Relaxed structures from a DFT study of an interstitial N2 molecule in amorphous In-Zn oxide (In:Zn = 2:1)

They can include metastable forms and reference structures, such as a clean host or a free molecule. Learned potentials proposed many of the starting structures, and made any amorphous part.

A periodic cell (In48N2O96Zn24), relaxed in r2SCAN:
170
Lattice="13.0218 0 0 0 13.0218 0 0 0 13.0218" pbc="T T T"
O 3.691 4.802 0.226
In 0.002 7.609 0.259
O 2.745 1.094 0.37
O 2.171 7.664 0.407
O 10.908 8.072 0.572
O 2.484 10.98 0.641
O 5.239 2.013 0.745
Zn 10.304 6.189 0.704
Zn 12.872 4.61 0.762
Zn 3.223 9.269 0.911
O 0.341 12.884 0.938
In 7.104 2.88 0.958
In 5.696 5.927 1.003
Zn 7.175 8.843 0.973
In 3.302 2.973 1.14
O 10.928 4.189 1.056
O 6.351 12.272 1.07
O 1.043 3.215 1.24
O 5.155 9.395 1.303
O 7.514 6.986 1.417
O 10.197 0.102 1.476
O 11.598 10.435 1.483
In 8.391 11.894 1.472
O 0.345 6.263 1.879
In 2.311 12.622 1.885
O 8.457 9.896 2.183
In 2.353 6.757 2.377
In 12.048 12.195 2.392
O 8.447 2.768 2.55
In 10.527 8.928 2.457
O 6.224 4.372 2.563
O 4.424 6.624 2.641
O 10.367 6.38 2.677
O 2.659 8.868 2.874
O 3.054 3.914 2.984
Zn 9.484 1.062 3.089
In 10.341 4.114 3.061
In 5.741 12.583 3.11
O 3.742 0.079 3.238
In 8.342 6.783 3.346
In 4.816 8.749 3.297
O 0.985 11.669 3.349
O 7.881 12.896 3.352
O 12.292 8.582 3.667
O 1.038 1.397 3.793
In 1.235 3.473 3.837
In 12.486 6.477 3.801
In 4.642 4.82 3.869
O 5.758 10.602 3.885
O 12.344 4.391 4.019
O 6.759 8.004 3.993
In 1.052 9.736 4.002
O 10.525 2.348 4.145
O 11.194 12.863 4.073
In 7.361 3.383 4.244
O 1.636 6.4 4.302
O 9.476 8.531 4.259
In 7.799 9.951 4.309
O 8.753 4.974 4.361
Zn 12.279 1.405 4.495
Zn 2.313 0.073 4.687
O 5.455 3.372 5.284
O 5.766 12.861 5.315
O 4.326 8.739 5.429
O 4.727 6.068 5.516
O 8.958 11.282 5.457
O 11.389 6.545 5.647
Zn 10.896 11.776 5.637
Zn 7.759 12.996 5.571
O 8.034 2.021 5.689
In 11.077 8.661 5.676
O 1.519 4.079 5.828
In 2.786 7.239 5.838
O 1.479 8.871 5.801
O 12.241 10.4 5.849
Zn 4.962 1.511 5.933
In 4.807 10.882 5.869
O 2.739 11.515 5.945
In 6.154 7.717 6.011
O 3.053 1.228 6.127
Zn 9.558 5.846 6.084
In 10.118 2.226 6.249
O 12.332 2.331 6.272
O 6.789 9.766 6.407
In 12.546 4.491 6.458
O 7.87 6.633 6.509
O 10.73 0.244 6.849
Zn 2.105 2.663 6.944
O 10.428 4.283 6.906
In 4.845 4.738 7.127
In 1.055 10.42 7.137
O 9.819 8.93 7.328
Zn 12.675 0.894 7.481
Zn 7.336 2.599 7.548
N 0.569 7.265 7.49
In 8.467 10.591 7.466
Zn 2.824 12.844 7.476
N 12.594 7.714 7.575
O 7.908 12.681 7.604
O 3.13 6.157 7.658
O 5.764 1.509 7.758
O 0.877 12.437 7.856
O 4.818 11.108 8.023
O 3.645 3.399 8.123
O 6.653 4.413 8.093
O 5.644 7.574 8.106
O 9.145 2.241 8.223
O 0.235 4.989 8.387
In 7.42 6.37 8.537
O 1.224 2.202 8.634
O 2.369 9.394 8.639
Zn 5.813 9.463 8.607
In 9.734 0.194 8.733
In 6.138 12.657 8.777
In 9.708 4.143 8.948
O 12.65 10.223 8.896
In 2.215 4.583 9.149
O 9.463 6.204 9.06
In 3.594 7.566 9.115
In 10.844 9.165 9.098
O 9.817 11.079 9.118
O 3.6 0.066 9.228
O 11.733 0.826 9.293
Zn 4.801 2.175 9.27
O 7.103 10.689 9.311
In 12.941 12.179 9.81
In 3.559 10.977 9.922
Zn 2.406 1.379 10.015
O 12.071 7.708 10.06
In 12.737 2.506 10.155
In 0.826 8.979 10.168
O 4.596 9.054 10.232
O 11.259 4.011 10.324
O 3.912 5.415 10.286
In 12.64 5.707 10.321
O 1.859 7.152 10.432
O 6.172 0.973 10.481
O 8.44 3.618 10.57
O 7.29 6.928 10.575
O 8.995 0.177 10.704
O 1.586 11.044 10.678
Zn 9.381 7.117 10.839
Zn 7.856 1.783 10.942
O 1.051 4.074 10.852
O 9.739 9.031 10.95
In 8.408 10.801 10.881
O 3.887 2.4 10.991
O 0.901 0.826 11.066
Zn 7.6 5.185 11.414
Zn 6.029 8.226 11.357
Zn 4.673 4.094 11.578
O 4.584 11.78 11.627
O 11.868 11.788 11.674
In 3.098 6.426 11.996
In 4.718 0.747 12.157
O 11.636 1.984 12.172
In 10.116 3.582 12.175
O 9.4 5.658 12.156
O 0.034 9.348 12.185
O 7.014 9.696 12.222
In 10.347 0.281 12.35
O 12.436 5.874 12.386
O 4.957 7.178 12.547
In 10.957 9.937 12.488
O 6.365 4.394 12.625
In 0.779 11.297 12.584
O 9.321 11.332 12.673
O 8.661 2.07 12.772
In 0.617 1.667 12.963
Zn 5.545 10.841 12.987

A periodic cell (In48N2O96Zn24), relaxed in HSE06:
170
Lattice="13.0218 0 0 0 13.0218 0 0 0 13.0218" pbc="T T T"
O 3.67 4.803 0.229
In 0.015 7.6 0.246
O 2.729 1.095 0.389
O 2.173 7.666 0.417
O 10.931 8.067 0.577
O 2.462 10.974 0.642
O 5.222 2.027 0.701
Zn 10.308 6.189 0.698
Zn 12.865 4.618 0.782
Zn 3.227 9.279 0.932
O 0.332 12.867 0.933
In 7.077 2.89 0.956
In 5.687 5.929 1.014
Zn 7.165 8.848 0.988
In 3.281 2.975 1.136
O 10.918 4.195 1.058
O 6.386 12.25 1.099
O 1.039 3.209 1.209
O 5.155 9.407 1.327
O 7.492 6.987 1.438
O 10.189 0.094 1.454
O 11.552 10.435 1.493
In 8.415 11.873 1.479
O 0.349 6.284 1.886
In 2.304 12.606 1.88
O 8.465 9.888 2.193
In 2.346 6.791 2.387
In 12.045 12.179 2.385
O 8.41 2.773 2.546
In 10.54 8.901 2.462
O 6.201 4.374 2.565
O 4.407 6.618 2.646
O 10.352 6.383 2.674
O 2.672 8.876 2.893
O 3.057 3.86 3.003
Zn 9.468 1.079 3.058
In 10.345 4.124 3.063
In 5.758 12.546 3.116
O 3.755 0.028 3.213
In 8.34 6.786 3.343
In 4.829 8.745 3.308
O 0.972 11.64 3.318
O 7.893 12.879 3.356
O 12.303 8.573 3.667
O 1.04 1.399 3.807
In 12.501 6.475 3.814
In 1.236 3.462 3.855
In 4.627 4.812 3.865
O 5.776 10.586 3.912
O 12.354 4.395 3.99
O 6.769 8.001 4.011
In 1.052 9.731 4.003
O 10.512 2.356 4.13
O 11.206 12.859 4.056
In 7.358 3.394 4.239
O 8.746 4.979 4.346
O 1.647 6.422 4.307
O 9.484 8.529 4.253
In 7.81 9.94 4.314
Zn 12.27 1.404 4.49
Zn 2.363 0.095 4.683
O 5.463 3.38 5.274
O 5.768 12.857 5.304
O 4.345 8.735 5.432
O 4.718 6.058 5.512
O 8.959 11.257 5.465
O 11.386 6.554 5.637
Zn 10.899 11.785 5.63
Zn 7.762 12.992 5.564
O 8.038 2.036 5.679
In 11.063 8.66 5.677
O 1.491 4.077 5.83
In 2.802 7.258 5.83
O 1.509 8.899 5.799
Zn 4.974 1.511 5.93
O 12.229 10.383 5.859
In 4.817 10.885 5.879
O 2.765 11.526 5.944
In 6.161 7.716 6.021
O 3.064 1.244 6.138
Zn 9.557 5.838 6.087
In 10.114 2.224 6.241
O 12.312 2.33 6.263
O 6.792 9.761 6.433
In 12.541 4.47 6.481
O 7.864 6.628 6.519
O 10.725 0.252 6.849
O 10.434 4.277 6.911
Zn 2.102 2.674 6.957
In 4.829 4.745 7.122
In 1.052 10.423 7.136
O 9.837 8.936 7.343
Zn 12.677 0.91 7.502
Zn 7.334 2.608 7.534
N 0.581 7.27 7.453
In 8.478 10.588 7.471
Zn 2.815 12.846 7.475
N 12.616 7.718 7.553
O 7.923 12.674 7.602
O 3.141 6.199 7.66
O 5.77 1.503 7.759
O 0.867 12.416 7.85
O 4.834 11.144 8.03
O 3.617 3.432 8.13
O 6.625 4.42 8.079
O 5.65 7.584 8.108
O 9.146 2.242 8.21
O 0.245 5.007 8.382
In 7.404 6.355 8.536
O 1.173 2.16 8.606
O 2.369 9.421 8.641
Zn 5.824 9.486 8.594
In 9.74 0.192 8.732
In 6.171 12.661 8.774
O 12.656 10.222 8.909
In 9.706 4.125 8.954
O 9.436 6.17 9.054
In 3.596 7.612 9.106
In 10.86 9.173 9.103
O 9.816 11.076 9.122
O 3.569 0.073 9.238
Zn 4.779 2.155 9.249
In 2.222 4.645 9.156
O 11.732 0.806 9.309
O 7.121 10.7 9.319
In 12.95 12.174 9.809
In 3.564 11 9.932
Zn 2.376 1.397 10.007
O 12.098 7.696 10.031
In 12.73 2.496 10.159
In 0.831 8.983 10.167
O 4.608 9.081 10.216
O 11.255 3.994 10.323
O 3.901 5.424 10.304
In 12.618 5.689 10.312
O 1.911 7.203 10.444
O 6.173 0.956 10.474
O 8.439 3.61 10.564
O 7.285 6.913 10.565
O 9.024 0.191 10.705
O 1.587 11.047 10.682
O 1.041 4.07 10.806
Zn 9.362 7.104 10.822
O 9.763 9.02 10.947
In 8.422 10.77 10.88
Zn 7.857 1.77 10.955
O 3.883 2.397 10.973
O 0.884 0.841 11.075
Zn 7.605 5.171 11.421
Zn 6.027 8.22 11.352
Zn 4.649 4.094 11.594
O 4.564 11.795 11.651
O 11.877 11.773 11.675
In 3.117 6.448 12.006
In 4.695 0.761 12.13
O 11.622 1.976 12.183
In 10.104 3.57 12.182
O 9.409 5.648 12.15
O 0.03 9.341 12.186
O 7.017 9.688 12.223
In 10.365 0.258 12.337
O 12.474 5.872 12.373
In 10.96 9.928 12.498
O 6.354 4.412 12.636
O 4.962 7.185 12.565
In 0.777 11.286 12.577
O 9.326 11.319 12.66
O 8.634 2.104 12.781
In 0.603 1.649 12.975
Zn 5.571 10.857 12.988
